Relaxed crystal structures

Pb3(PO4)2 (C2/c), relaxed in r2SCANh:
{"group": "C2/c", "cell": {"a": 16.499, "b": 5.981, "c": 9.601, "beta": 120.37}, "sites": [["Pb", "4e", 0, 0.3186, 0.25], ["Pb", "8f", 0.3313, 0.3324, 0.2377], ["P", "8f", 0.5874, 0.2632, 0.4881], ["O", "8f", 0.6426, 0.0737, 0.4656], ["O", "8f", 0.6076, 0.4791, 0.4209], ["O", "8f", 0.6214, 0.3013, 0.6687], ["O", "8f", 0.4826, 0.205, 0.3999]]}

Pb5(PO4)2(P2O7) (R-3m), relaxed in r2SCANh:
{"group": "R-3m", "cell": {"a": 5.452, "c": 39.798}, "sites": [["Pb", "3a", 0, 0, 0], ["Pb", "6c", 0, 0, 0.2691], ["Pb", "6c", 0, 0, 0.1037], ["P", "6c", 0, 0, 0.3698], ["P", "6c", 0, 0, 0.4603], ["O", "6c", 0, 0, 0.3316], ["O", "3b", 0, 0, 0.5], ["O", "18h", 0.1789, 0.8211, 0.0497], ["O", "18h", 0.4877, 0.5123, 0.1163]]}

Pb5Ta4O15 (P-3m1), relaxed in r2SCANh:
{"group": "P-3m1", "cell": {"a": 5.686, "c": 11.525}, "sites": [["Pb", "1a", 0, 0, 0], ["Pb", "2d", "1/3", "2/3", 0.7681], ["Pb", "2d", "1/3", "2/3", 0.4555], ["Ta", "2c", 0, 0, 0.3108], ["Ta", "2d", "1/3", "2/3", 0.1025], ["O", "3e", 0.5, 0, 0], ["O", "6i", 0.1649, 0.8351, 0.1933], ["O", "6i", 0.1679, 0.8321, 0.6101]]}
